Relaxed structures: I-4 Ni3P(110) on Im-3m Ta(110)

4 cells of Ni3P(110) on 14 of Ta(110), with [1-1-1] along [001]; the film is strained by +1.8% and −2.3% in the plane and +0.6% along its normal. The learned potential PET-MAD placed the film on the substrate, for up to three pairs of terminations. DFT then relaxed up to 6 Å on each side of the interface, with the rest of the substrate held and the rest of the film rigid, and the same atoms of each slab alone.

The interface (96 Ni, 32 P and 70 Ta atoms), relaxed in r2SCAN+rVV10:
198
Lattice="-3.8036 -5.3791 0 12.3617 -10.7582 0 0 0 35.84" pbc="T T F"
Ta 7.608 -13.45 6.875
Ta 3.804 -10.761 6.875
Ta 6.657 -10.761 6.875
Ta 9.51 -10.761 6.875
Ta 0.001 -8.071 6.875
Ta 2.853 -8.071 6.875
Ta 5.706 -8.071 6.875
Ta 8.559 -8.071 6.875
Ta -0.95 -5.382 6.875
Ta 1.902 -5.382 6.875
Ta 4.755 -5.382 6.875
Ta -1.901 -2.692 6.875
Ta 0.952 -2.692 6.875
Ta 0.001 -0.003 6.875
Ta 5.706 -12.104 9.08
Ta 8.559 -12.104 9.08
Ta 1.902 -9.414 9.08
Ta 4.755 -9.414 9.08
Ta 7.608 -9.414 9.08
Ta 10.46 -9.414 9.08
Ta -1.902 -6.725 9.08
Ta 0.951 -6.725 9.08
Ta 3.804 -6.725 9.08
Ta 6.657 -6.725 9.08
Ta -2.852 -4.035 9.08
Ta 0 -4.035 9.08
Ta 2.853 -4.035 9.08
Ta -0.951 -1.346 9.08
Ta 7.607 -13.448 11.445
Ta 3.804 -10.758 11.445
Ta 6.656 -10.758 11.445
Ta 9.509 -10.758 11.445
Ta 0 -8.069 11.445
Ta 2.853 -8.069 11.445
Ta 5.705 -8.069 11.445
Ta 8.558 -8.069 11.445
Ta -0.951 -5.379 11.445
Ta 1.902 -5.379 11.445
Ta 4.755 -5.379 11.445
Ta -1.902 -2.69 11.445
Ta 0.951 -2.69 11.445
Ta 0 0 11.445
Ta 4.799 -9.374 13.729
Ta 10.458 -9.423 13.745
Ta -1.93 -6.777 13.717
Ta 0.957 -6.735 13.744
Ta 6.681 -6.71 13.714
Ta -2.873 -4.085 13.716
Ta -0.024 -4.063 13.74
Ta 2.844 -4.062 13.746
Ta -0.96 -1.366 13.738
Ta 5.743 -12.093 13.828
Ta 8.563 -12.092 13.75
Ta 1.925 -9.399 13.788
Ta 7.656 -9.394 13.825
Ta 3.826 -6.701 13.771
Ta 7.67 -13.47 15.986
Ta 3.886 -10.722 15.958
Ta 0.022 -8.094 15.963
Ta 5.789 -8.001 15.951
Ta -1.055 -5.542 15.977
Ta -1.938 -2.855 15.961
Ta 9.608 -10.809 16.079
Ta 2.925 -7.981 16.115
Ta 1.797 -5.369 16.12
Ta 4.753 -5.369 16.131
Ta 0.882 -2.725 16.077
Ta -0.019 -0.054 16.143
Ta 6.748 -10.675 16.164
Ta 8.688 -8.079 16.345
Ni 6.807 -14.589 18.018
P 9.092 -12.554 18.005
Ni 2.71 -9.831 18.007
Ni 6.79 -6.884 17.975
Ni -1 -1.913 18.025
Ni 6.92 -12.229 18.144
Ni 4.996 -9.088 18.105
Ni 3.048 -6.033 18.148
Ni -0.944 -4.448 18.138
Ni 2.746 -3.479 18.079
P 4.931 -11.331 18.221
Ni 1.233 -7.735 18.271
Ni -2.533 -6.381 18.26
Ni 8.55 -10.464 18.41
P 7.094 -8.954 18.523
P 4.523 -4.572 18.649
P 0.684 -3.199 18.619
P -0.481 -6.552 18.845
P 11.699 -10.731 18.901
Ni 9.322 -14.456 19.001
P 3.364 -7.959 18.984
Ni 8.913 -7.971 19.209
Ni 1.142 -5.212 19.326
Ni 5.055 -6.584 19.421
Ni 6.195 -10.548 19.917
Ni 10.07 -11.864 19.963
Ni 3.706 -11.13 20.152
Ni 1.89 -2.453 20.235
Ni 7.688 -12.525 20.347
Ni 2.062 -9.269 20.27
Ni -0.664 -2.979 20.354
Ni 3.372 -4.415 20.452
Ni 7.073 -14.8 20.589
Ni 6.82 -8.044 20.615
Ni -1.202 -5.328 20.636
Ni 4.485 -8.678 20.744
Ni 2.803 -6.719 20.728
Ni 8.498 -9.96 20.781
Ni 0.443 -7.269 20.772
Ni 0.246 -0.509 20.764
Ni 9.51 -14.084 21.476
Ni 5.507 -12.768 21.524
Ni 5.306 -6.023 21.684
Ni 1.206 -4.648 21.658
P 8.988 -11.901 21.917
P 4.957 -10.621 21.853
P 0.901 -9.247 22.05
P 0.641 -2.508 22.003
P 8.112 -15.401 22.506
Ni 11.082 -12.199 22.531
P 7.869 -8.717 22.498
P 3.841 -7.385 22.539
P -0.232 -6.01 22.517
Ni 7.027 -10.895 22.55
Ni 3.077 -9.57 22.6
Ni 2.791 -2.816 22.595
Ni 7.52 -13.317 22.885
Ni 9.721 -9.966 22.94
Ni 5.677 -8.648 22.917
Ni 7.317 -6.628 22.887
Ni -2.422 -5.933 22.947
Ni 3.226 -5.279 22.941
Ni -0.849 -3.896 22.909
Ni 1.62 -7.282 22.959
Ni 9.347 -14.613 24.283
Ni 5.306 -13.268 24.283
Ni 9.139 -11.977 24.252
Ni 5.098 -10.632 24.252
Ni 1.056 -9.287 24.252
Ni 5.068 -6.544 24.283
Ni 1.027 -5.2 24.283
Ni 0.819 -2.563 24.252
Ni 11.465 -10.969 24.622
Ni 7.423 -9.624 24.622
Ni 3.382 -8.279 24.622
Ni -0.659 -6.935 24.622
P 6.923 -11.867 24.684
P 2.881 -10.522 24.684
P 2.644 -3.798 24.684
P -1.398 -2.453 24.684
P 9.57 -9.886 25.2
P 5.528 -8.541 25.2
P 1.487 -7.197 25.2
P -2.554 -5.852 25.2
Ni 7.436 -13.813 25.526
Ni 7.199 -7.089 25.526
Ni 3.157 -5.745 25.526
Ni -0.884 -4.4 25.526
Ni 8.132 -11.241 26.447
Ni 4.09 -9.896 26.447
Ni 0.049 -8.551 26.447
Ni -0.189 -1.827 26.447
Ni 9.781 -13.121 26.579
Ni 5.739 -11.777 26.579
Ni 5.502 -5.053 26.579
Ni 1.46 -3.708 26.579
Ni 10.564 -10.603 26.924
Ni 6.522 -9.258 26.924
Ni 8.901 -8.707 26.867
Ni 2.481 -7.913 26.924
Ni 4.86 -7.363 26.867
Ni -1.56 -6.569 26.924
Ni 0.819 -6.018 26.867
Ni -3.223 -4.673 26.867
Ni 7.569 -13.539 27.904
Ni 7.331 -6.815 27.904
Ni 3.289 -5.47 27.904
Ni -0.752 -4.125 27.904
P 7.014 -11.464 28.424
P 2.973 -10.119 28.424
P 2.735 -3.395 28.424
P -1.306 -2.051 28.424
Ni 9.205 -11.598 28.735
Ni 5.163 -10.253 28.735
Ni 1.122 -8.908 28.735
Ni 0.884 -2.184 28.735
P 9.913 -9.516 28.828
P 5.871 -8.172 28.828
P 1.83 -6.827 28.828
P -2.211 -5.482 28.828
Ni 9.523 -14.186 28.98
Ni 5.482 -12.842 28.98
Ni 11.737 -10.829 29.003
Ni 7.696 -9.484 29.003
Ni 3.654 -8.14 29.003
Ni -0.387 -6.795 29.003
Ni 5.244 -6.118 28.98
Ni 1.203 -4.773 28.98

The strained slab of I-4 Ni3P(110) alone (96 Ni and 32 P atoms), relaxed in r2SCAN+rVV10:
128
Lattice="-3.8036 -5.3791 0 12.3617 -10.7582 0 0 0 24" pbc="T T F"
Ni 7.396 -13.86 6.615
Ni 7.168 -11.187 6.579
Ni 3.127 -9.843 6.579
Ni 7.158 -7.136 6.614
Ni 3.116 -5.792 6.615
Ni -0.925 -4.448 6.614
Ni 2.888 -3.119 6.579
Ni -1.153 -1.774 6.579
P 8.995 -12.479 6.734
P 4.954 -11.134 6.734
P 4.716 -4.411 6.734
P 0.674 -3.066 6.733
Ni 9.561 -10.378 6.872
Ni 5.52 -9.033 6.872
Ni 1.478 -7.689 6.872
Ni -2.563 -6.344 6.871
P 11.774 -10.495 7.146
P 7.733 -9.15 7.146
P 3.691 -7.806 7.147
P -0.35 -6.462 7.147
Ni 9.537 -14.429 7.648
Ni 5.495 -13.083 7.649
Ni 5.258 -6.361 7.649
Ni 1.216 -5.016 7.648
Ni 7.772 -12.476 8.695
Ni 10.196 -11.938 8.655
Ni 3.732 -11.132 8.695
Ni 6.154 -10.591 8.656
Ni 2.113 -9.247 8.655
Ni 3.494 -4.408 8.695
Ni -0.547 -3.064 8.694
Ni 1.875 -2.523 8.655
Ni 7.129 -14.789 9
Ni 6.891 -8.065 9
Ni 2.849 -6.72 9.001
Ni -1.192 -5.375 9
Ni 8.537 -9.944 9.124
Ni 4.495 -8.599 9.124
Ni 0.454 -7.254 9.125
Ni 0.216 -0.531 9.124
Ni 9.586 -14.124 10.025
Ni 5.544 -12.779 10.025
Ni 5.307 -6.055 10.025
Ni 1.265 -4.711 10.025
P 8.998 -11.977 10.392
P 4.956 -10.632 10.392
P 0.915 -9.287 10.392
P 0.677 -2.564 10.392
P 8.117 -15.459 10.884
P 7.879 -8.735 10.885
P 3.838 -7.39 10.885
P -0.204 -6.046 10.885
Ni 11.16 -12.254 10.987
Ni 7.119 -10.909 10.987
Ni 3.077 -9.564 10.987
Ni 2.839 -2.841 10.987
Ni 7.536 -13.365 11.324
Ni 9.731 -9.993 11.324
Ni 5.689 -8.648 11.324
Ni 1.648 -7.303 11.325
Ni 7.298 -6.641 11.324
Ni -2.393 -5.958 11.324
Ni 3.257 -5.296 11.324
Ni -0.785 -3.952 11.324
Ni 9.371 -14.624 12.681
Ni 5.33 -13.28 12.681
Ni 9.163 -11.988 12.65
Ni 5.122 -10.643 12.65
Ni 1.08 -9.299 12.65
Ni 5.092 -6.556 12.681
Ni 1.051 -5.211 12.681
Ni 0.843 -2.575 12.65
Ni 11.489 -10.98 13.02
Ni 7.447 -9.635 13.02
Ni 3.406 -8.291 13.02
Ni -0.635 -6.946 13.02
P 6.947 -11.878 13.083
P 2.906 -10.533 13.083
P 2.668 -3.809 13.083
P -1.374 -2.465 13.083
P 9.594 -9.897 13.598
P 5.552 -8.553 13.598
P 1.511 -7.208 13.598
P -2.53 -5.863 13.598
Ni 7.46 -13.824 13.924
Ni 7.223 -7.101 13.924
Ni 3.181 -5.756 13.924
Ni -0.86 -4.411 13.924
Ni 8.156 -11.252 14.845
Ni 4.114 -9.907 14.845
Ni 0.073 -8.562 14.845
Ni -0.165 -1.838 14.845
Ni 9.805 -13.133 14.977
Ni 5.763 -11.788 14.977
Ni 5.526 -5.064 14.977
Ni 1.484 -3.719 14.977
Ni 10.588 -10.614 15.322
Ni 6.546 -9.269 15.322
Ni 8.925 -8.719 15.265
Ni 2.505 -7.924 15.322
Ni 4.884 -7.374 15.265
Ni -1.536 -6.58 15.322
Ni 0.843 -6.029 15.265
Ni -3.199 -4.684 15.265
Ni 7.592 -13.55 16.302
Ni 7.355 -6.826 16.302
Ni 3.313 -5.481 16.302
Ni -0.728 -4.137 16.302
P 7.039 -11.475 16.822
P 2.997 -10.13 16.822
P 2.759 -3.407 16.822
P -1.282 -2.062 16.822
Ni 9.229 -11.609 17.133
Ni 5.187 -10.264 17.133
Ni 1.146 -8.919 17.133
Ni 0.908 -2.196 17.133
P 9.937 -9.528 17.226
P 5.895 -8.183 17.226
P 1.854 -6.838 17.226
P -2.187 -5.493 17.226
Ni 9.547 -14.198 17.378
Ni 5.506 -12.853 17.378
Ni 11.761 -10.841 17.401
Ni 7.72 -9.496 17.401
Ni 3.678 -8.151 17.401
Ni -0.363 -6.806 17.401
Ni 5.268 -6.129 17.378
Ni 1.227 -4.784 17.378
